Relaxed structures: I4/mcm V5Si3(100) on P-3m1 BaMg2Sb2(10-11)

2 cells of V5Si3(100) on 2 of BaMg2Sb2(10-11), with [001] along [1-210]; the film is strained by +1.8% and −2.2% in the plane and +0.3% along its normal. The learned potential PET-MAD placed the film on the substrate, for up to three pairs of terminations. DFT then relaxed up to 6 Å on each side of the interface, with the rest of the substrate held and the rest of the film rigid, and the same atoms of each slab alone.

The interface (12 Ba, 24 Mg, 24 Sb, 36 Si and 60 V atoms), relaxed in r2SCAN+rVV10:
156
Lattice="4.7759 0 0 0 18.277 0 0 0 48" pbc="T T F"
Mg 2.39 4.942 6.772
Mg 0.002 14.08 6.772
Sb 0.003 6.345 7.13
Sb 2.391 15.484 7.13
Ba 2.39 8.935 7.355
Ba 0.003 18.073 7.355
Sb 2.39 2.319 7.606
Sb 0.002 11.457 7.606
Mg 0.003 3.673 8.508
Mg 2.391 12.811 8.508
Mg 0.003 6.783 9.996
Mg 2.391 15.921 9.996
Sb 2.388 8.212 10.807
Sb 0 17.351 10.807
Ba 2.388 1.651 11.075
Ba 0 10.789 11.075
Sb 0 4.226 11.314
Sb 2.388 13.364 11.314
Mg 2.388 5.632 12.146
Mg 0 14.771 12.146
Mg 2.388 8.68 13.691
Mg 0 17.818 13.691
Sb 2.388 0.948 14.524
Sb 0 10.086 14.524
Ba 0 3.523 14.763
Ba 2.388 12.661 14.763
Sb 2.388 6.098 15.002
Sb 0 15.236 15.002
Mg 0 7.504 15.834
Mg 2.388 16.642 15.834
Mg 2.388 1.413 17.38
Mg 0 10.552 17.38
Sb 0 2.82 18.212
Sb 2.388 11.958 18.212
Ba 2.388 5.395 18.451
Ba 0 14.533 18.451
Sb 0 7.97 18.69
Sb 2.388 17.108 18.69
Mg 0 0.237 19.522
Mg 2.388 9.376 19.522
Mg 0 3.285 21.068
Mg 2.388 12.424 21.068
Sb 2.388 4.692 21.9
Sb 0 13.83 21.9
Ba 0.003 7.258 22.134
Ba 2.385 16.396 22.134
Sb 4.741 0.698 22.332
Sb 2.423 9.837 22.332
Mg 2.344 2.076 23.131
Mg 0.044 11.215 23.131
Mg 2.352 5.167 24.755
Mg 0.036 14.305 24.755
Sb 4.765 6.561 25.609
Sb 2.398 15.7 25.61
Ba 2.459 9.122 25.718
Ba 4.703 18.26 25.717
Sb 2.285 2.464 26.002
Sb 0.103 11.603 26.002
Mg 4.595 3.869 26.603
Mg 2.57 13.007 26.603
V 3.528 6.08 28.163
V 1.023 7.481 28.189
V 3.635 15.22 28.163
V 1.363 16.619 28.189
V 3.576 1.676 28.489
V 3.589 10.813 28.488
V 1.261 2.77 28.567
V 1.127 11.909 28.567
Si 1.207 5.182 28.919
Si 3.465 8.386 28.911
Si 1.181 14.321 28.919
Si 3.698 17.526 28.911
V 1.244 0.206 29.744
V 3.59 4.208 29.723
V 1.143 9.344 29.744
V 3.575 13.347 29.723
V 2.371 6.767 30.512
V 4.76 6.789 30.473
V 0.017 15.906 30.511
V 2.404 15.928 30.473
Si 0.017 2.197 30.578
Si 2.417 2.198 30.602
Si 2.371 11.335 30.577
Si 4.747 11.337 30.603
V 3.61 0.13 31.266
V 1.206 4.27 31.258
V 3.553 9.268 31.266
V 1.183 13.408 31.258
Si 3.592 5.257 32.037
Si 1.168 8.287 32.043
Si 3.573 14.396 32.036
Si 1.219 17.425 32.043
V 1.202 1.508 32.666
V 3.6 2.893 32.659
V 1.186 10.646 32.666
V 3.563 12.031 32.659
V 1.19 6.088 33.111
V 3.572 7.457 33.109
V 1.197 15.226 33.111
V 3.591 16.595 33.109
Si 3.583 0.692 33.659
Si 1.193 3.716 33.658
Si 3.583 9.83 33.659
Si 1.193 12.855 33.658
V 3.58 4.712 34.505
V 1.195 8.834 34.505
V 3.58 13.85 34.505
V 1.195 17.973 34.505
V 2.387 2.204 35.209
V 4.775 2.205 35.209
Si 0 6.773 35.209
Si 2.388 6.773 35.209
V 2.387 11.342 35.209
V 4.775 11.344 35.209
Si 0 15.912 35.209
Si 2.388 15.911 35.209
V 1.192 4.712 35.913
V 3.584 8.834 35.914
V 1.192 13.851 35.913
V 3.584 17.972 35.914
Si 1.193 0.708 36.723
Si 3.577 3.702 36.724
Si 1.193 9.846 36.723
Si 3.577 12.84 36.724
V 3.583 6.076 37.292
V 1.196 7.473 37.291
V 3.583 15.215 37.292
V 1.196 16.611 37.291
V 3.585 1.554 37.852
V 1.195 2.857 37.851
V 3.585 10.692 37.852
V 1.195 11.995 37.851
Si 1.194 5.264 38.328
Si 3.584 8.285 38.328
Si 1.194 14.402 38.328
Si 3.584 17.423 38.328
V 1.199 0.213 39.064
V 3.583 4.193 39.066
V 1.199 9.351 39.064
V 3.583 13.332 39.066
V 0.003 6.775 39.879
V 2.392 6.774 39.877
V 0.003 15.913 39.879
V 2.392 15.912 39.877
Si 0.006 2.204 40.045
Si 2.392 2.203 40.042
Si 0.006 11.342 40.045
Si 2.392 11.341 40.042
V 3.586 0.032 40.591
V 1.202 4.373 40.59
V 3.586 9.17 40.591
V 1.202 13.512 40.59
Si 3.587 5.116 41.303
Si 1.199 8.431 41.306
Si 3.587 14.255 41.303
Si 1.199 17.57 41.306

The strained slab of I4/mcm V5Si3(100) alone (36 Si and 60 V atoms), relaxed in r2SCAN+rVV10:
96
Lattice="4.7759 0 0 0 18.277 0 0 0 26.88" pbc="T T F"
V 3.579 5.931 6.873
V 1.189 7.575 6.873
V 3.578 15.07 6.873
V 1.19 16.713 6.873
V 3.578 1.52 7.309
V 1.19 2.847 7.309
V 3.578 10.659 7.309
V 1.189 11.985 7.309
Si 1.19 5.231 7.547
Si 3.577 8.275 7.547
Si 1.19 14.37 7.547
Si 3.578 17.413 7.547
V 1.19 0.146 8.402
V 3.578 4.221 8.401
V 1.19 9.285 8.402
V 3.578 13.36 8.401
V 2.384 6.753 9.178
V 4.772 6.753 9.177
V 2.384 15.891 9.177
V 4.772 15.891 9.177
Si 2.384 2.184 9.277
Si 4.772 2.184 9.277
Si 2.384 11.322 9.277
Si 4.772 11.322 9.277
V 3.578 0.095 9.913
V 1.19 4.273 9.912
V 3.578 9.233 9.913
V 1.19 13.411 9.912
Si 3.578 5.241 10.72
Si 1.19 8.265 10.72
Si 3.578 14.379 10.72
Si 1.19 17.404 10.72
V 1.19 1.485 11.345
V 3.577 2.882 11.345
V 1.19 10.624 11.345
V 3.577 12.021 11.344
V 1.19 6.068 11.795
V 3.578 7.438 11.795
V 1.19 15.207 11.795
V 3.578 16.576 11.795
Si 3.579 0.672 12.334
Si 1.189 3.696 12.333
Si 3.579 9.81 12.334
Si 1.189 12.835 12.333
V 3.577 4.691 13.18
V 1.191 8.814 13.18
V 3.577 13.83 13.18
V 1.191 17.953 13.18
V 2.384 2.183 13.884
V 4.771 2.185 13.885
Si 2.384 6.753 13.885
Si 4.772 6.753 13.884
V 2.384 11.322 13.884
V 4.771 11.323 13.885
Si 2.384 15.891 13.885
Si 4.772 15.892 13.884
V 1.188 4.692 14.588
V 3.58 8.814 14.59
V 1.188 13.831 14.588
V 3.58 17.952 14.59
Si 1.189 0.688 15.399
Si 3.573 3.682 15.399
Si 1.189 9.826 15.399
Si 3.573 12.82 15.399
V 3.579 6.056 15.968
V 1.192 7.453 15.967
V 3.579 15.195 15.968
V 1.192 16.591 15.967
V 3.581 1.534 16.527
V 1.191 2.837 16.527
V 3.581 10.672 16.527
V 1.191 11.975 16.527
Si 1.191 5.244 17.003
Si 3.58 8.265 17.003
Si 1.191 14.382 17.003
Si 3.58 17.403 17.003
V 1.196 0.193 17.74
V 3.579 4.173 17.741
V 1.196 9.331 17.74
V 3.579 13.312 17.741
V 2.388 6.754 18.552
V 4.775 6.755 18.555
V 2.388 15.892 18.552
V 4.775 15.893 18.555
Si 0.003 2.183 18.72
Si 2.388 2.183 18.718
Si 0.003 11.322 18.72
Si 2.388 11.321 18.718
V 3.583 0.012 19.267
V 1.198 4.353 19.265
V 3.583 9.15 19.267
V 1.198 13.492 19.265
Si 3.583 5.096 19.979
Si 1.195 8.411 19.981
Si 3.583 14.234 19.979
Si 1.195 17.549 19.981

The interface (12 Ba, 24 Mg, 24 Sb, 36 Si and 60 V atoms), relaxed in r2SCAN+rVV10:
156
Lattice="4.7759 0 0 0 18.277 0 0 0 48" pbc="T T F"
Mg 2.39 4.942 6.524
Mg 0.002 14.08 6.524
Sb 0.003 6.345 6.881
Sb 2.391 15.484 6.881
Ba 2.39 8.935 7.106
Ba 0.003 18.073 7.106
Sb 2.39 2.319 7.358
Sb 0.002 11.457 7.358
Mg 0.003 3.673 8.259
Mg 2.391 12.811 8.259
Mg 0.003 6.783 9.748
Mg 2.391 15.921 9.748
Sb 2.388 8.212 10.559
Sb 0 17.351 10.559
Ba 2.388 1.651 10.826
Ba 0 10.789 10.826
Sb 0 4.226 11.066
Sb 2.388 13.364 11.066
Mg 2.388 5.632 11.898
Mg 0 14.771 11.898
Mg 2.388 8.68 13.443
Mg 0 17.818 13.443
Sb 2.388 0.948 14.275
Sb 0 10.086 14.275
Ba 0 3.523 14.514
Ba 2.388 12.661 14.514
Sb 2.388 6.098 14.754
Sb 0 15.236 14.754
Mg 0 7.504 15.586
Mg 2.388 16.642 15.586
Mg 2.388 1.413 17.131
Mg 0 10.552 17.131
Sb 0 2.82 17.963
Sb 2.388 11.958 17.963
Ba 2.388 5.395 18.203
Ba 0 14.533 18.203
Sb 0 7.97 18.442
Sb 2.388 17.108 18.442
Mg 0 0.237 19.274
Mg 2.388 9.376 19.274
Mg 0 3.285 20.819
Mg 2.388 12.424 20.819
Sb 2.388 4.692 21.652
Sb 0 13.83 21.652
Ba 0.006 7.276 21.846
Ba 2.383 16.414 21.846
Sb 0.054 0.742 22.148
Sb 2.334 9.881 22.148
Mg 2.469 2.153 23.024
Mg 4.696 11.291 23.024
Mg 2.545 5.096 24.476
Mg 4.624 14.235 24.476
Sb 0.204 6.468 25.133
Sb 2.19 15.607 25.134
Ba 2.743 8.892 25.447
Ba 4.427 18.03 25.447
Sb 3.346 2.866 26.059
Sb 3.823 12.005 26.059
Mg 1.126 2.038 27.541
V 3.522 5.386 27.451
Mg 1.267 11.176 27.541
V 3.648 14.525 27.451
V 1.198 6.813 27.6
V 1.195 15.951 27.6
Si 1.177 4.584 28.431
Si 3.567 7.654 28.419
Si 1.215 13.722 28.431
Si 3.602 16.793 28.419
V 3.587 3.584 29.189
V 3.581 12.723 29.189
V 1.18 8.5 29.299
V 1.213 17.638 29.299
Si 4.76 1.436 29.839
Si 2.409 10.574 29.839
Si 2.406 1.447 29.851
Si 4.763 10.585 29.851
V 2.394 6.066 29.99
V 4.754 6.069 30.002
V 2.415 15.208 30.002
V 4.775 15.205 29.99
V 1.194 3.502 30.651
V 3.579 8.56 30.714
V 1.199 12.64 30.651
V 3.59 17.698 30.714
Si 3.574 4.513 31.496
Si 1.193 7.556 31.538
Si 3.595 13.651 31.496
Si 1.2 16.695 31.538
V 1.191 0.808 31.995
V 3.59 2.139 32.012
V 1.202 9.947 31.995
V 3.579 11.278 32.012
V 1.192 5.344 32.536
V 3.582 6.718 32.544
V 1.201 14.482 32.536
V 3.587 15.856 32.544
Si 1.2 2.971 33.074
Si 3.587 9.103 33.093
Si 1.192 12.11 33.074
Si 3.583 18.241 33.093
V 3.583 3.975 33.93
V 1.197 8.098 33.93
V 3.583 13.114 33.93
V 1.197 17.236 33.93
V 0.002 1.468 34.635
V 2.39 1.467 34.634
Si 0.002 6.037 34.634
Si 2.391 6.036 34.634
V 0.002 10.607 34.635
V 2.39 10.605 34.634
Si 0.002 15.175 34.634
Si 2.391 15.175 34.634
V 1.194 3.976 35.338
V 3.586 8.097 35.34
V 1.194 13.114 35.338
V 3.586 17.236 35.34
Si 3.579 2.968 36.168
Si 1.195 9.106 36.168
Si 3.579 12.106 36.168
Si 1.195 18.245 36.168
V 3.587 5.342 36.707
V 1.198 6.734 36.706
V 3.587 14.481 36.707
V 1.198 15.873 36.706
V 3.588 0.815 37.274
V 1.199 2.123 37.273
V 3.588 9.954 37.274
V 1.199 11.261 37.273
Si 1.202 4.532 37.734
Si 3.586 7.544 37.735
Si 1.202 13.67 37.734
Si 3.586 16.683 37.735
V 3.591 3.498 38.549
V 1.202 8.574 38.55
V 3.591 12.637 38.549
V 1.202 17.712 38.55
V 0.006 6.037 39.298
V 2.394 6.037 39.302
V 0.006 15.175 39.298
V 2.394 15.176 39.302
Si 0.006 1.466 39.465
Si 2.396 1.468 39.463
Si 0.006 10.605 39.465
Si 2.396 10.606 39.463
V 1.204 3.618 39.984
V 3.59 8.452 39.984
V 1.204 12.756 39.984
V 3.59 17.591 39.984
Si 3.592 4.372 40.885
Si 1.202 7.699 40.888
Si 3.592 13.51 40.885
Si 1.202 16.837 40.888
V 1.204 5.3 41.545
V 3.592 6.771 41.549
V 1.204 14.438 41.545
V 3.592 15.91 41.549

The strained slab of I4/mcm V5Si3(100) alone (36 Si and 60 V atoms), relaxed in r2SCAN+rVV10:
96
Lattice="4.7759 0 0 0 18.277 0 0 0 26.88" pbc="T T F"
V 3.581 5.272 6.453
V 1.195 6.769 6.453
V 3.588 14.41 6.453
V 1.189 15.908 6.453
Si 1.194 4.412 7.186
Si 3.583 7.629 7.186
Si 1.197 13.551 7.186
Si 3.58 16.767 7.186
V 3.582 3.633 8.101
V 1.195 8.408 8.102
V 3.584 12.772 8.101
V 1.194 17.546 8.102
Si 0.001 1.451 8.518
Si 2.388 1.451 8.518
Si 0.001 10.589 8.518
Si 2.388 10.59 8.518
V 0.001 6.021 8.792
V 2.389 6.021 8.791
V 0.001 15.159 8.791
V 2.389 15.159 8.792
V 1.194 3.476 9.491
V 3.583 8.565 9.491
V 1.195 12.614 9.491
V 3.582 17.704 9.491
Si 3.583 4.515 10.345
Si 1.195 7.526 10.345
Si 3.583 13.653 10.345
Si 1.194 16.664 10.345
V 1.195 0.796 10.762
V 3.582 2.106 10.761
V 1.195 9.935 10.762
V 3.582 11.245 10.761
V 1.194 5.327 11.36
V 3.582 6.714 11.36
V 1.195 14.465 11.36
V 3.582 15.853 11.36
Si 1.194 2.946 11.883
Si 3.583 9.095 11.884
Si 1.194 12.084 11.883
Si 3.583 18.234 11.884
V 3.581 3.959 12.736
V 1.195 8.082 12.736
V 3.581 13.098 12.736
V 1.195 17.22 12.736
V 0 1.453 13.44
V 2.388 1.451 13.44
Si 0 6.021 13.44
Si 2.388 6.02 13.44
V 0 10.591 13.44
V 2.388 10.59 13.44
Si 0 15.159 13.44
Si 2.388 15.159 13.44
V 1.192 3.96 14.144
V 3.584 8.081 14.145
V 1.192 13.098 14.144
V 3.584 17.22 14.145
Si 3.577 2.952 14.974
Si 1.193 9.091 14.974
Si 3.577 12.091 14.974
Si 1.193 18.229 14.974
V 3.585 5.327 15.513
V 1.195 6.719 15.512
V 3.585 14.465 15.513
V 1.195 15.857 15.512
V 3.586 0.799 16.08
V 1.196 2.107 16.079
V 3.586 9.938 16.08
V 1.196 11.245 16.079
Si 1.199 4.516 16.54
Si 3.583 7.528 16.541
Si 1.199 13.654 16.54
Si 3.583 16.667 16.541
V 3.589 3.483 17.354
V 1.2 8.558 17.356
V 3.589 12.621 17.354
V 1.2 17.697 17.356
V 0.004 6.021 18.104
V 2.392 6.022 18.108
V 0.004 15.16 18.104
V 2.392 15.16 18.108
Si 0.004 1.451 18.271
Si 2.393 1.452 18.269
Si 0.004 10.589 18.271
Si 2.393 10.591 18.269
V 1.201 3.602 18.79
V 3.587 8.436 18.79
V 1.201 12.741 18.79
V 3.587 17.575 18.79
Si 3.59 4.356 19.691
Si 1.2 7.683 19.694
Si 3.59 13.495 19.691
Si 1.2 16.822 19.694
V 1.201 5.284 20.351
V 3.59 6.755 20.355
V 1.201 14.422 20.351
V 3.59 15.894 20.355

The interface (12 Ba, 24 Mg, 24 Sb, 36 Si and 60 V atoms), relaxed in r2SCAN+rVV10:
156
Lattice="4.7759 0 0 0 18.277 0 0 0 48" pbc="T T F"
Mg 2.39 4.942 6.852
Mg 0.002 14.08 6.852
Sb 0.003 6.345 7.209
Sb 2.391 15.484 7.209
Ba 2.39 8.935 7.435
Ba 0.003 18.073 7.435
Sb 2.39 2.319 7.686
Sb 0.002 11.457 7.686
Mg 0.003 3.673 8.588
Mg 2.391 12.811 8.588
Mg 0.003 6.783 10.076
Mg 2.391 15.921 10.076
Sb 2.388 8.212 10.887
Sb 0 17.351 10.887
Ba 2.388 1.651 11.155
Ba 0 10.789 11.155
Sb 0 4.226 11.394
Sb 2.388 13.364 11.394
Mg 2.388 5.632 12.226
Mg 0 14.771 12.226
Mg 2.388 8.68 13.771
Mg 0 17.818 13.771
Sb 2.388 0.948 14.604
Sb 0 10.086 14.604
Ba 0 3.523 14.843
Ba 2.388 12.661 14.843
Sb 2.388 6.098 15.082
Sb 0 15.236 15.082
Mg 0 7.504 15.914
Mg 2.388 16.642 15.914
Mg 2.388 1.413 17.459
Mg 0 10.552 17.459
Sb 0 2.82 18.292
Sb 2.388 11.958 18.292
Ba 2.388 5.395 18.531
Ba 0 14.533 18.531
Sb 0 7.97 18.77
Sb 2.388 17.108 18.77
Mg 0 0.237 19.602
Mg 2.388 9.376 19.602
Mg 0 3.285 21.148
Mg 2.388 12.424 21.148
Sb 2.388 4.692 21.98
Sb 0 13.83 21.98
Ba 4.775 7.256 22.247
Ba 2.388 16.395 22.246
Sb 0.016 0.688 22.396
Sb 2.37 9.826 22.396
Mg 2.408 2.065 23.18
Mg 4.754 11.203 23.179
Mg 2.497 5.19 24.847
Mg 4.662 14.328 24.847
Sb 0.096 6.555 25.79
Ba 2.4 9.119 25.79
Sb 2.287 15.693 25.788
Ba 4.759 18.257 25.79
Sb 2.563 2.577 26.004
Sb 4.595 11.716 26.004
Mg 0.211 3.925 26.853
Mg 2.17 13.063 26.853
Si 3.525 7.26 28.127
Si 3.629 16.398 28.127
Si 1.198 1.566 28.186
Si 1.18 10.705 28.186
V 3.612 2.297 28.812
V 1.185 6.55 28.78
V 3.542 11.435 28.812
V 1.192 15.689 28.781
Si 2.38 4.419 29.353
Si 4.767 4.434 29.434
Si 2.386 13.573 29.435
Si 4.773 13.557 29.353
V 2.373 8.986 29.527
V 4.755 8.974 29.528
V 0.005 18.125 29.527
V 2.398 18.112 29.529
V 3.554 6.405 30.341
V 3.6 15.544 30.34
V 1.189 2.438 30.375
V 1.188 11.576 30.375
Si 3.578 1.354 31.08
Si 1.171 7.468 31.072
Si 3.575 10.492 31.08
Si 1.208 16.607 31.072
V 3.574 3.756 31.58
V 1.206 5.072 31.584
V 3.58 12.895 31.58
V 1.17 14.21 31.585
V 1.19 0.549 32.115
V 3.564 8.28 32.118
V 1.187 9.688 32.115
V 3.588 17.419 32.118
Si 1.191 2.918 32.712
Si 3.583 5.914 32.697
Si 1.188 12.057 32.712
Si 3.569 15.053 32.697
V 3.577 1.909 33.519
V 1.187 6.925 33.519
V 3.577 11.048 33.519
V 1.187 16.064 33.519
V 2.382 4.419 34.224
V 4.77 4.417 34.223
Si 2.382 8.987 34.224
Si 4.771 8.986 34.224
V 2.382 13.557 34.224
V 4.77 13.556 34.223
Si 2.382 18.125 34.224
Si 4.771 18.125 34.224
V 1.19 1.909 34.929
V 3.574 6.926 34.928
V 1.19 11.047 34.929
V 3.574 16.064 34.928
Si 3.578 2.906 35.775
Si 1.186 5.93 35.775
Si 3.578 12.044 35.775
Si 1.186 15.069 35.775
V 3.577 0.54 36.313
V 1.188 8.299 36.315
V 3.577 9.678 36.313
V 1.188 17.438 36.315
V 1.192 3.713 36.747
V 3.578 5.125 36.748
V 1.192 12.852 36.747
V 3.578 14.263 36.748
Si 1.188 1.357 37.388
Si 3.578 7.482 37.386
Si 1.188 10.495 37.388
Si 3.578 16.62 37.386
V 3.577 2.323 38.168
V 1.192 6.512 38.166
V 3.577 11.462 38.168
V 1.192 15.65 38.166
Si 2.385 4.417 38.797
Si 4.772 4.418 38.795
Si 2.385 13.555 38.797
Si 4.772 13.557 38.795
V 2.385 8.988 38.957
V 4.77 8.987 38.96
V 2.385 18.126 38.957
V 4.77 18.126 38.96
V 1.187 2.407 39.686
V 3.58 6.43 39.683
V 1.187 11.546 39.686
V 3.58 15.568 39.683
Si 3.577 1.424 40.531
Si 1.192 7.412 40.527
Si 3.577 10.562 40.531
Si 1.192 16.551 40.527
V 3.581 3.831 40.798
V 1.187 5.001 40.799
V 3.581 12.97 40.798
V 1.187 14.139 40.799
V 1.192 0.646 41.211
V 3.579 8.188 41.205
V 1.192 9.785 41.211
V 3.579 17.327 41.205

The strained slab of I4/mcm V5Si3(100) alone (36 Si and 60 V atoms), relaxed in r2SCAN+rVV10:
96
Lattice="4.7759 0 0 0 18.277 0 0 0 26.88" pbc="T T F"
Si 1.186 1.474 6.88
Si 3.575 7.324 6.881
Si 1.186 10.612 6.88
Si 3.575 16.463 6.881
V 3.574 2.242 7.602
V 1.188 6.554 7.602
V 3.575 11.38 7.602
V 1.188 15.693 7.602
Si 4.768 13.536 8.149
Si 2.38 4.398 8.15
Si 4.768 4.398 8.15
Si 2.38 13.536 8.152
V 2.38 8.967 8.302
V 4.767 8.968 8.302
V 2.38 18.106 8.302
V 4.768 18.107 8.302
V 1.186 2.417 9.111
V 3.573 6.378 9.109
V 1.185 11.556 9.111
V 3.573 15.517 9.109
Si 3.574 1.341 9.861
Si 1.184 7.456 9.861
Si 3.573 10.479 9.861
Si 1.185 16.594 9.861
V 3.572 3.739 10.358
V 1.185 5.058 10.357
V 3.574 12.877 10.358
V 1.183 14.196 10.357
V 1.185 0.535 10.89
V 3.572 8.261 10.89
V 1.184 9.674 10.89
V 3.572 17.399 10.89
Si 1.184 2.901 11.468
Si 3.571 5.895 11.467
Si 1.185 12.04 11.468
Si 3.57 15.034 11.467
V 3.572 1.89 12.291
V 1.182 6.906 12.291
V 3.572 11.029 12.291
V 1.182 16.045 12.291
V 2.377 4.399 12.996
V 4.765 4.398 12.995
Si 2.377 8.968 12.996
Si 4.765 8.967 12.996
V 2.377 13.538 12.996
V 4.765 13.537 12.995
Si 2.377 18.106 12.996
Si 4.765 18.106 12.996
V 1.185 1.89 13.701
V 3.569 6.907 13.699
V 1.185 11.028 13.701
V 3.569 16.045 13.699
Si 3.573 2.886 14.547
Si 1.181 5.911 14.546
Si 3.573 12.025 14.547
Si 1.181 15.049 14.546
V 3.572 0.52 15.085
V 1.183 8.28 15.087
V 3.572 9.659 15.085
V 1.183 17.419 15.087
V 1.186 3.694 15.519
V 3.573 5.105 15.519
V 1.186 12.832 15.519
V 3.573 14.244 15.519
Si 1.183 1.338 16.16
Si 3.572 7.463 16.158
Si 1.183 10.476 16.16
Si 3.572 16.601 16.158
V 3.572 2.304 16.939
V 1.187 6.493 16.938
V 3.572 11.442 16.939
V 1.187 15.631 16.938
Si 2.38 4.397 17.569
Si 4.766 4.399 17.567
Si 2.38 13.536 17.569
Si 4.766 13.538 17.567
V 2.38 8.969 17.729
V 4.765 8.968 17.732
V 2.38 18.107 17.729
V 4.765 18.107 17.732
V 1.182 2.388 18.458
V 3.575 6.41 18.455
V 1.182 11.527 18.458
V 3.575 15.549 18.455
Si 3.572 1.405 19.302
Si 1.187 7.393 19.299
Si 3.572 10.543 19.302
Si 1.187 16.532 19.299
V 3.576 3.812 19.57
V 1.182 4.981 19.571
V 3.576 12.951 19.57
V 1.182 14.12 19.571
V 1.187 0.627 19.983
V 3.574 8.169 19.977
V 1.187 9.766 19.983
V 3.574 17.308 19.977
